Relaxed surfaces of Ti5O9 (Cm)

Miller indices refer to the conventional cell with roughly a = 5.3 Å, b = 17.3 Å, c = 3.7 Å, beta = 110.9°. A slab's termination, or an adsorbate's site, needn't be the most stable one. Unless it was free, the lattice is the bulk crystal's, which may come from another functional.

A (010) slab (18 O and 10 Ti atoms, net moment 3.9 μB), relaxed in r2SCAN:
28
Lattice="3.7066 0 0 1.8808 4.9194 0 0 0 30.6966" pbc="T T F"
O 1.826 2.656 7.401
O 3.687 4.877 7.835
Ti 1.832 4.325 8.051
Ti 1.813 1.673 8.973
O 3.666 1.181 9.255
O 1.817 3.507 9.707
O 1.812 0.703 10.995
Ti 3.671 0.038 11.096
O 1.92 3.507 12.279
O 3.663 1.296 12.759
Ti 1.787 1.764 13.028
O 3.751 4.86 13.866
Ti 1.862 4.372 14.111
O 1.423 2.583 14.716
O 0.483 0.124 15.98
Ti 0.922 1.912 16.585
O 2.811 2.4 16.83
Ti 2.728 4.224 17.668
O 4.603 3.756 17.937
O 0.979 1.047 18.417
Ti 4.612 2.498 19.601
O 2.753 3.163 19.701
O 0.877 1.048 20.99
O 4.606 3.641 21.442
Ti 2.754 4.133 21.724
Ti 0.892 1.865 22.646
O 2.747 2.417 22.862
O 0.886 0.197 23.296

A (150) slab (36 O and 20 Ti atoms, net moment 8 μB), relaxed in r2SCAN with the first 25 atoms held:
56
Lattice="3.7066 0 0 0.9955 15.0313 0 0 0 25.6972" pbc="T T F"
O 3.682 0.053 11.021
O 1.857 6.054 11.037
Ti 3.681 6.598 11.093
Ti 0.976 12.799 11.093
O 2.885 13.34 11.199
Ti 1.8 0.289 11.514
Ti 1.88 4.024 11.712
Ti 3.742 9.372 11.692
O 1.946 2.143 11.946
O 3.716 4.572 12.096
O 1.945 9.656 12.164
O 3.827 7.633 12.69
O 1.49 12.263 13.007
O 2.431 15.016 13.367
O 1.857 4.077 13.849
Ti 1.862 1.793 13.922
O 3.738 10.078 13.865
Ti 1.855 10.623 13.921
O 3.77 2.334 14.028
Ti 3.681 4.314 14.343
Ti 3.761 8.049 14.54
Ti 1.917 13.397 14.52
O 3.827 6.168 14.775
O 1.89 8.597 14.925
O 3.826 13.68 14.993
O 1.882 4.143 7.431
O 2.16 7.103 7.896
O 3.7 1.906 8.099
O 0.772 9.374 8.068
O 2.611 11.01 8.281
Ti 1.863 2.575 8.372
Ti 2.648 8.788 8.388
Ti 1.929 5.469 8.708
Ti 4.429 11.246 8.715
O 0.936 13.199 8.931
Ti 3.681 0.034 9.059
O 1.83 0.601 9.267
O 3.794 5.613 9.29
O 1.909 3.59 9.844
O 3.27 8.287 10.151
O 4.241 10.98 10.541
O 1.997 11.601 15.537
O 2.356 1.235 15.844
O 3.351 4.061 16.195
Ti 3.732 5.937 16.691
O 3.723 8.09 16.72
O 1.914 14.016 16.712
Ti 1.871 8.52 16.934
Ti 3.746 14.565 16.858
O 1.857 6.396 17.214
Ti 2.783 2.368 17.322
Ti 1.932 11.971 17.317
O 3.766 12.514 17.68
O 1.885 10.131 17.75
O 1.208 2.822 17.853
O 3.009 0.694 18.17

A (001) slab (27 O and 15 Ti atoms, net moment 6 μB), relaxed in r2SCAN with the first 14 atoms held:
42
Lattice="5.2666 0 0 -2.6333 8.6424 0 0 0 23.8848" pbc="T T F"
O 2.503 1.719 10.812
O -0.13 6.924 10.812
Ti 1.323 0 11.289
Ti 0.798 3.091 11.469
Ti 3.431 5.551 11.469
O -1.034 3.677 11.713
O 1.599 4.965 11.713
O 0.035 1.274 11.852
O 2.668 7.369 11.852
Ti 3.6 1.986 12.345
Ti 0.967 6.656 12.345
O 2.604 0 12.764
O 1.95 2.867 13.073
O -0.684 5.775 13.073
O 0.865 1.743 7.406
O -1.768 6.9 7.406
Ti 5.231 0 7.931
O 2.889 3.635 7.966
O 0.255 5.008 7.966
Ti -0.476 3.134 8.083
Ti 2.157 5.508 8.083
O 3.843 1.335 8.307
O 1.21 7.307 8.307
Ti 2.164 1.967 8.775
Ti -0.469 6.676 8.775
O 1.344 0 9.281
O 0.688 3.027 9.604
O 3.321 5.615 9.604
O 3.828 1.771 14.233
O 1.194 6.871 14.233
Ti 2.687 0 14.817
Ti 2.18 3.104 14.988
Ti -0.454 5.539 14.988
O 0.428 3.684 15.208
O 3.061 4.958 15.208
O 1.443 1.35 15.423
O -1.191 7.292 15.423
Ti -0.492 1.867 15.792
Ti 2.142 6.775 15.792
O 4.256 0 16.1
O 3.427 2.741 16.509
O 0.794 5.901 16.509

A (130) slab (27 O and 15 Ti atoms, net moment 3.4 μB), relaxed in r2SCAN with the first 14 atoms held:
42
Lattice="3.7066 0 0 -0.8854 11.364 0 0 0 25.2389" pbc="T T F"
O -0.391 7.657 11.091
O 1.946 1.313 11.286
O 1.857 5.327 11.379
Ti 1.88 3.194 11.527
Ti -0.026 5.841 11.568
O 0.009 3.629 12.036
O 0.55 10.233 12.125
Ti 0.036 8.379 12.839
Ti 1.862 0.483 13.112
O 0.064 0.98 13.35
O 0.12 6.445 13.373
O 1.945 8.535 13.367
O 1.857 2.713 13.611
Ti -0.026 2.82 14.148
O 1.882 4.376 7.4
O 0.034 2.061 7.456
O 2.897 9.742 7.615
Ti 1.901 2.619 7.903
Ti 0.027 0.073 8.096
O 1.876 0.55 8.403
O 2.21 7.055 8.502
Ti 1.914 5.276 8.982
Ti 2.739 8.598 9.175
O 1.943 3.246 9.595
O 0.1 5.324 9.567
O 1.028 9.171 9.593
O 2.823 10.961 9.962
Ti 0.955 10.971 10.475
O 1.452 10.923 14.892
O 0.015 4.52 15.037
O 0.025 8.579 15.087
Ti 0.014 6.472 15.24
Ti 1.85 9.112 15.355
O 3.361 2.038 15.848
O 1.861 6.955 15.84
Ti 2.791 0.257 16.657
Ti -0.042 3.719 16.793
O 2.137 9.778 16.983
O 1.221 0.554 17.304
O 1.802 3.887 17.425
Ti 1.833 5.862 17.471
O -0.021 5.869 17.589

A (11-1) slab (36 O and 20 Ti atoms, net moment 8 μB), relaxed in r2SCAN with the first 23 atoms held:
56
Lattice="5.2472 0 0 -1.9788 8.8153 0 0 0 27.9237" pbc="T T F"
Ti 2.992 5.731 11.462
O 1.967 7.746 11.517
O 3.251 1.78 11.887
Ti 4.971 0.81 12.245
Ti 0.175 4.457 12.193
O -0.651 6.281 12.339
O 0.616 2.479 12.522
O -0.651 8.779 12.841
Ti 0.689 7.446 13.009
O 1.89 5.678 13.083
Ti 2.154 1.702 13.412
O 3.869 0.232 13.76
O -0.017 4.289 14.164
O 2.595 3.399 14.479
Ti 1.703 5.046 14.869
O 0.678 7.061 14.924
O 1.961 1.095 15.294
Ti 4.132 3.772 15.6
Ti 3.681 0.125 15.652
O 3.307 5.596 15.746
O 4.574 1.794 15.929
O 3.307 8.094 16.248
Ti -0.601 6.761 16.416
O 2.715 5.664 7.44
O -0.026 5.007 7.785
Ti -1.08 6.554 8.13
O -1.663 8.47 8.092
O -0.509 2.494 8.616
Ti 1.476 5.106 8.677
Ti 0.912 1.317 8.839
O 0.763 7.008 8.903
O 2.023 3.137 8.977
O 2.706 0.765 9.394
Ti 2.074 8.143 9.56
O 3.308 6.478 9.761
Ti 3.475 2.483 9.895
O 0.012 0.827 10.389
O 1.303 4.95 10.725
O 3.901 4.089 11.036
O 0.58 4.977 16.522
Ti 0.871 1.044 16.805
O 0.569 8.424 17.228
O 3.901 3.541 17.541
O 1.31 2.765 17.88
Ti 0.287 4.377 18.379
O -0.575 6.308 18.361
O 0.501 0.477 18.617
Ti 2.869 3.046 18.966
Ti 0.164 8.189 19.14
O 1.824 4.593 19.489
O 3.092 1.249 19.662
Ti 3.305 5.984 19.791
O 1.77 7.245 19.769
O 4.255 4.208 19.868
Ti 4.643 0.078 20.02
O -1.069 7.672 20.532

A (13-1) slab (36 O and 20 Ti atoms, net moment 6 μB), relaxed in r2SCAN with the first 24 atoms held:
56
Lattice="5.2472 0 0 -0.6891 10.0926 0 0 0 28.0005" pbc="T T F"
O 4.469 9.553 11.555
Ti 3.443 0.962 11.724
O 3.257 7.289 11.98
O 0.639 5.633 12.26
O 3.179 4.815 12.756
O 3.885 2.199 13.301
O 1.272 3.142 13.304
Ti 1.978 6.504 13.283
Ti 4.282 8.813 13.3
O 2.562 9.847 13.29
O 0.639 7.815 13.575
O 0.616 0.198 14.124
Ti 2.992 3.617 14.224
Ti 0.175 2.171 14.482
O 3.179 7.758 14.531
Ti 1.464 9.259 14.699
O 1.967 5.495 14.956
O 4.597 3.839 15.235
O 1.89 3.02 15.731
O 2.595 0.404 16.277
O -0.017 1.348 16.28
Ti 0.689 4.709 16.259
Ti 2.992 7.018 16.276
O 1.272 8.053 16.266
O 3.844 6.681 7.418
O 1.084 5.791 7.757
Ti 0.034 7.263 8.366
Ti 2.608 5.991 8.624
O -0.492 9.105 8.995
O 1.91 7.56 9.255
O 4.418 6.676 9.875
Ti 0.818 0.419 10.222
O 2.613 4.811 10.193
Ti 3.32 8.427 10.308
O 4.608 1.502 10.389
O -0.072 3.974 10.611
O 1.909 9.71 10.598
O 1.941 1.995 11.049
Ti 4.275 5.419 11.327
Ti 1.493 3.839 11.427
O 4.538 5.955 16.557
Ti 1.628 1.798 17.285
Ti 4.2 0.363 17.396
O 3.835 8.538 17.358
O 1.846 5.991 17.577
Ti 0.145 7.32 17.557
O 0.756 3.614 17.912
O 3.16 1.624 18.414
O 0.338 1.111 18.672
Ti 4.678 2.793 19.123
Ti 1.597 5.11 19.33
O 0.026 6.586 19.31
O 3.203 4.102 19.382
O 0.305 4.14 20.369
Ti 4.137 5.515 20.365
O 2.433 6.168 20.556

A (20-1) slab (45 O and 25 Ti atoms, net moment 10 μB), relaxed in r2SCAN with the first 28 atoms held:
70
Lattice="7.4032 0 0 -3.7016 8.6424 0 0 0 26.7328" pbc="T T F"
Ti 6.496 0 11.059
Ti 1.681 1.986 11.1
Ti -2.021 6.656 11.1
O 2.496 3.677 11.467
O -1.206 4.965 11.467
O -0.043 1.719 11.994
O 3.658 6.924 11.994
O 5.05 2.867 12.276
O 1.348 5.775 12.276
O 2.744 1.274 12.516
O -0.957 7.369 12.516
O 5.57 0 12.778
Ti 3.372 3.091 13.094
Ti -0.33 5.551 13.094
Ti 3.727 0 13.522
Ti 6.314 1.986 13.563
Ti 2.612 6.656 13.563
O -0.274 3.677 13.93
O 3.427 4.965 13.93
O 4.59 1.719 14.457
O 0.888 6.924 14.457
O 2.28 2.867 14.739
O -1.422 5.775 14.739
O -0.026 1.274 14.979
O 3.676 7.369 14.979
O 2.8 0 15.241
Ti 0.602 3.091 15.557
Ti 4.303 5.551 15.557
O 3.336 3.047 7.435
O -0.366 5.595 7.435
O 1.047 1.462 7.655
O -2.655 7.18 7.655
O 3.734 0 8.047
Ti 1.774 3.058 8.325
Ti -1.927 5.584 8.325
Ti 1.811 0 8.44
Ti 4.405 1.905 8.539
Ti 0.703 6.737 8.539
O 5.456 3.63 8.909
O 1.754 5.012 8.909
O 2.764 1.881 9.529
O -0.938 6.761 9.529
O 0.473 2.986 9.904
O 4.175 5.657 9.904
O 5.587 1.316 9.994
O 1.886 7.326 9.994
O 1.007 0 10.265
Ti -1.237 3.124 10.592
Ti 2.464 5.518 10.592
Ti 0.95 0 16.039
Ti 3.487 1.996 16.034
Ti -0.214 6.646 16.034
O 4.292 3.626 16.39
O 0.59 5.017 16.39
O 1.719 1.839 16.947
O -1.982 6.803 16.947
O -0.659 2.92 17.04
O 3.043 5.723 17.04
O 4.358 1.368 17.624
O 0.656 7.274 17.624
O 0.095 0 17.835
Ti 5.221 3.093 18.115
Ti 1.52 5.549 18.115
Ti 5.637 0 18.415
Ti 0.44 2.272 18.406
Ti 4.142 6.371 18.406
O 1.16 3.882 18.927
O 4.861 4.76 18.927
O 6.216 1.773 19.283
O 2.514 6.869 19.283

A (110) slab (27 O and 15 Ti atoms, net moment 5.9 μB), relaxed in r2SCAN with the first 16 atoms held:
42
Lattice="3.7066 0 0 0.9404 8.9856 0 0 0 28.6617" pbc="T T F"
O 1.435 4.239 11.849
O 0.916 7.681 12.081
Ti 2.74 7.554 12.614
O 1.946 2.187 13.419
Ti 1.862 4.168 13.739
O 2.376 6.151 13.862
O 2.886 8.722 14.117
O 3.77 4.09 14.284
Ti 1.88 1.346 15.119
Ti 2.802 7.207 15.431
O 3.716 1.53 15.762
O 1.857 3.348 15.872
O 1.004 7.56 15.854
Ti 3.681 3.736 16.258
O 3.316 5.586 16.58
O 1.857 0.042 16.813
O 2.446 6.195 7.339
Ti 4.316 6.178 7.918
O 0.145 1.004 8.756
O 4.155 4.748 9.057
O 0.834 7.377 9.306
Ti 3.86 2.714 9.356
O 2.026 2.899 9.553
Ti 0.961 8.973 10.304
Ti 0.905 5.844 10.678
O 1.869 0.175 10.968
O 2.812 6.214 11.085
O 3.76 1.953 11.174
Ti 1.904 2.4 11.553
Ti 4.602 8.878 17.379
O 3.772 3.428 18.153
Ti 3.772 5.5 18.401
O 4.289 7.413 18.637
O 1.933 5.255 18.955
O 0.235 0.878 19.098
Ti 3.752 2.601 19.769
Ti 0.991 8.23 20.333
O 1.881 2.793 20.376
O 3.711 4.478 20.785
Ti 1.857 4.942 20.785
O 3.117 8.649 20.868
O 1.503 6.614 21.25

A (120) slab (45 O and 25 Ti atoms, net moment 7.9 μB), relaxed in r2SCAN with the first 26 atoms held:
70
Lattice="3.7066 0 0 0.0551 19.8888 0 0 0 25.0159" pbc="T T F"
Ti 3.706 0 10.579
Ti 2.802 13.573 10.705
O 3.682 2.123 10.834
Ti 2.74 7.867 10.944
O 2.886 11.573 10.866
O 1.435 4.465 10.99
Ti 1.8 2.591 11.117
O 1.835 0.331 11.16
O 1.004 13.627 11.253
Ti 3.742 16.927 11.625
O 1.945 17.371 11.952
O 2.886 9.359 12.126
O 2.376 6.801 12.49
O 3.738 19.024 12.535
Ti 2.821 11.161 12.716
Ti 1.862 4.845 12.842
O 1.946 2.846 13.003
O 2.797 13.284 12.972
O 0.55 15.626 13.127
Ti 1.855 19.028 13.082
O 0.949 11.492 13.298
Ti 0.914 13.753 13.254
O 0.064 4.899 13.391
Ti 2.802 8.2 13.763
O 1.004 8.644 14.09
O 1.946 0.632 14.264
O 0.144 15.034 7.401
Ti 2.002 14.698 7.73
O 0.944 7.174 7.906
O 0.295 4.31 8.318
O 1.947 16.62 8.278
O 0.851 10.85 8.484
Ti 0.876 8.734 8.696
O 0.055 0.576 8.818
O 2.424 13.138 8.759
Ti 0.073 16.587 8.842
Ti 0.035 2.404 8.896
O 1.912 2.542 9.064
O 2.723 9.185 9.087
Ti 2.755 11.253 9.057
Ti 0.798 5.702 9.215
O 2.808 6.248 9.756
O 0.116 18.117 9.983
O 3.401 15.51 10.336
O 0.894 7.978 10.464
O 1.465 17.935 14.636
O 2.783 10.272 14.705
Ti 1.924 2.441 14.826
Ti 0.981 15.999 14.909
O 1.874 4.561 15.042
O 0.983 13.985 15.145
O 3.261 6.918 15.294
O 0.06 2.84 15.404
Ti 3.69 5.07 15.428
Ti 0.852 10.188 15.431
O 2.84 15.933 15.482
Ti 2.014 19.166 15.999
O 0.2 19.775 16.38
O 0.961 11.744 16.534
O 0.492 9.076 16.699
Ti 0.93 13.447 16.905
Ti 0.104 1.677 16.973
O 1.953 1.833 17.117
O 0.236 5.364 17.144
Ti 3.69 7.276 17.211
Ti 2.754 16.065 17.33
O 2.428 17.825 17.307
O 2.765 13.848 17.449
O 0.897 15.646 17.432
O 2.112 7.37 17.871

A (120) slab (45 O and 25 Ti atoms, net moment 7.9 μB), relaxed in r2SCAN with the first 25 atoms held:
70
Lattice="3.7066 0 0 0.0551 19.8888 0 0 0 25.2142" pbc="T T F"
Ti 2.74 11.319 10.616
O 2.775 9.058 10.66
O 1.89 2.466 10.752
Ti 0.921 5.766 11.125
O 2.83 6.21 11.451
O 0.12 18.087 11.625
O 0.916 7.863 12.034
O 3.316 15.529 11.989
Ti 3.706 0 12.216
Ti 2.802 13.573 12.342
O 3.682 2.123 12.471
O 2.886 11.573 12.503
O 1.435 4.465 12.627
Ti 2.74 7.867 12.581
O 1.835 0.331 12.797
Ti 1.8 2.591 12.754
O 1.004 13.627 12.89
Ti 3.742 16.927 13.262
O 1.945 17.371 13.589
O 2.886 9.359 13.763
O 2.376 6.801 14.127
O 3.738 19.024 14.171
Ti 2.821 11.161 14.353
Ti 1.862 4.845 14.479
O 2.797 13.284 14.609
O 1.949 15.916 7.451
O 2.434 5.31 7.832
O 1.245 13.051 7.829
O 1.904 19.525 7.952
O 1.01 9.314 8.288
Ti 1.903 17.465 8.25
O 3.697 1.949 8.4
Ti 0.62 5.42 8.365
Ti 0.977 11.182 8.402
Ti 0.001 0.103 8.511
O 2.854 11.256 8.552
O 3.751 17.873 8.634
Ti 1.78 14.423 8.754
O 0.091 14.976 9.287
O 0.827 6.929 9.445
O 0.412 4.333 9.884
Ti 0.927 8.718 9.988
O 1.881 16.709 10.003
Ti 0.02 2.428 10.159
O 0.035 0.4 10.317
O 0.905 10.85 10.341
O 2.372 13.228 10.472
Ti 3.715 16.556 10.5
O 1.839 2.79 14.596
O 0.517 15.642 14.829
Ti 1.873 19.056 14.755
Ti 0.908 13.774 14.935
O 0.952 11.569 14.998
O 0.079 4.852 15.14
Ti 2.718 7.923 15.615
O 0.902 8.455 15.9
O 1.621 0.661 16.153
O 1.486 17.89 16.282
Ti 1.586 2.654 16.426
Ti 0.92 10.282 16.452
O 2.772 10.199 16.552
O 1.153 14.091 16.673
Ti 0.918 15.959 16.699
O 2.842 6.61 16.797
O 3.404 2.72 16.943
Ti 3.309 4.745 17.023
O 3.044 16.106 17.368
Ti 1.615 19.28 17.5
O 1.482 4.371 17.589
O 3.47 19.338 18.066

A (131) slab (45 O and 25 Ti atoms, net moment 10 μB), relaxed in r2SCAN with the first 28 atoms held:
70
Lattice="7.4444 0 0 -0.4508 9.3909 0 0 0 26.255" pbc="T T F"
Ti 3.83 7.346 11.242
Ti 6.718 8.57 11.188
O 1.001 2.659 11.333
Ti 1.499 4.603 11.406
O 5.485 2.919 11.858
O 2.322 6.389 11.995
Ti 4.662 0.958 12.079
O 3.264 4.051 12.132
O 5.595 7.207 12.143
O -0.009 4.725 12.618
O 3.332 8.748 12.591
O 6.481 0.68 12.733
Ti 7.169 2.834 12.742
O 0.372 8.189 12.768
Ti 2.056 7.611 13.442
Ti 6.612 6.388 13.496
O 3.783 1.701 13.587
Ti 4.281 3.645 13.661
O 0.822 1.961 14.112
O 5.104 5.431 14.249
Ti -0.001 0 14.333
O 6.046 3.093 14.386
O 0.933 6.248 14.397
O 6.114 7.789 14.845
O 2.773 3.766 14.873
Ti 2.507 1.876 14.997
O 3.154 7.231 15.022
O 1.368 9.113 14.987
O 6.856 4.836 7.531
Ti 6.443 2.798 7.844
O 5.444 1.195 7.919
O 1.602 6.578 7.973
O 2.519 0.497 8.336
O 0.81 2.715 8.255
Ti 1.226 4.846 8.338
Ti 1.276 8.178 8.948
Ti 4.268 0.444 9.092
Ti 6.215 5.648 9.149
O 5.479 3.664 9.167
O 2.595 3.959 9.602
O 6.905 7.461 9.573
Ti 1.781 1.895 9.712
O 3.047 8.052 9.683
O 0.331 5.093 10.009
O 0.982 0.243 10.295
O 4.624 5.706 10.292
O 3.664 1.698 10.43
Ti 4.25 3.854 10.506
O 5.036 9.22 10.549
Ti 1.995 5.43 15.727
Ti 4.851 6.7 15.744
Ti 7.126 2.658 15.874
O 6.748 0.728 15.983
O 3.675 1.104 16.34
O 0.352 4.465 16.416
Ti 2.246 8.304 16.647
O 1.47 2.178 16.686
O 3.926 5.269 16.757
O 4.122 8.221 17.022
O 5.66 2.753 17.083
O 6.221 6.71 17.077
Ti 5.247 0.584 17.192
O 1.573 6.675 17.28
Ti -0.063 5.675 17.761
Ti 2.758 1.584 17.98
Ti 4.708 4.1 17.968
O 1.57 9.289 18.053
O 4.475 0.962 18.721
O 3.253 3.291 18.668
O 6.171 4.78 18.865

A (100) slab (45 O and 25 Ti atoms, net moment 9.9 μB), relaxed in r2SCAN with the first 28 atoms held:
70
Lattice="3.7066 0 0 0 17.2848 0 0 0 26.6123" pbc="T T F"
O 1.004 5.775 11.162
Ti 2.821 8.642 11.214
O 1.004 11.51 11.162
O 3.316 3.677 11.32
O 3.316 13.608 11.32
O 0.949 8.642 11.883
O 0.12 1.274 12.269
O 0.12 16.011 12.269
O 2.797 6.924 12.486
O 2.797 10.361 12.486
Ti 0.914 6.656 12.964
Ti 0.914 10.629 12.964
Ti 0.036 3.091 13.118
Ti 0.036 14.194 13.118
O 1.945 2.867 13.622
O 1.945 14.418 13.622
Ti 0.055 0 13.674
O 0.55 4.965 13.78
O 0.55 12.319 13.78
O 1.89 0 14.343
O 1.061 7.369 14.729
O 1.061 9.916 14.729
O 0.031 1.719 14.946
O 0.031 15.566 14.946
Ti 1.855 1.986 15.423
Ti 1.855 15.299 15.423
Ti 0.976 5.551 15.578
Ti 0.976 11.734 15.578
O 2.122 1.434 7.4
O 2.122 15.851 7.4
O 0.698 6.808 7.562
O 0.698 10.477 7.562
Ti 2.542 6.604 8.106
Ti 2.542 10.681 8.106
Ti 2.065 0 8.528
Ti 2.118 2.893 8.495
Ti 2.118 14.392 8.495
O 0.287 3.02 8.736
O 0.287 14.265 8.736
O 2.385 4.908 8.795
O 2.385 12.377 8.795
O 0.194 0 9.28
O 2.76 7.357 9.777
O 2.76 9.928 9.777
O 2.035 1.656 10.006
O 2.035 15.629 10.006
Ti 0.17 1.978 10.517
Ti 0.17 15.307 10.517
Ti 2.793 5.524 10.648
Ti 2.793 11.761 10.648
O 2.858 5.838 16.041
O 2.858 11.447 16.041
Ti 0.968 8.642 16.155
O 1.529 3.705 16.257
O 1.529 13.58 16.257
O 2.798 8.642 16.85
O 2.184 1.424 17.276
O 2.184 15.86 17.276
O 0.932 7.016 17.515
O 0.932 10.269 17.515
Ti 2.777 6.568 17.756
Ti 2.777 10.717 17.756
Ti 1.937 3.32 18.097
Ti 1.937 13.965 18.097
Ti 2.246 0 18.421
O 0.344 3.055 18.686
O 2.428 5.113 18.663
O 2.428 12.172 18.663
O 0.344 14.23 18.686
O 0.284 0 18.996
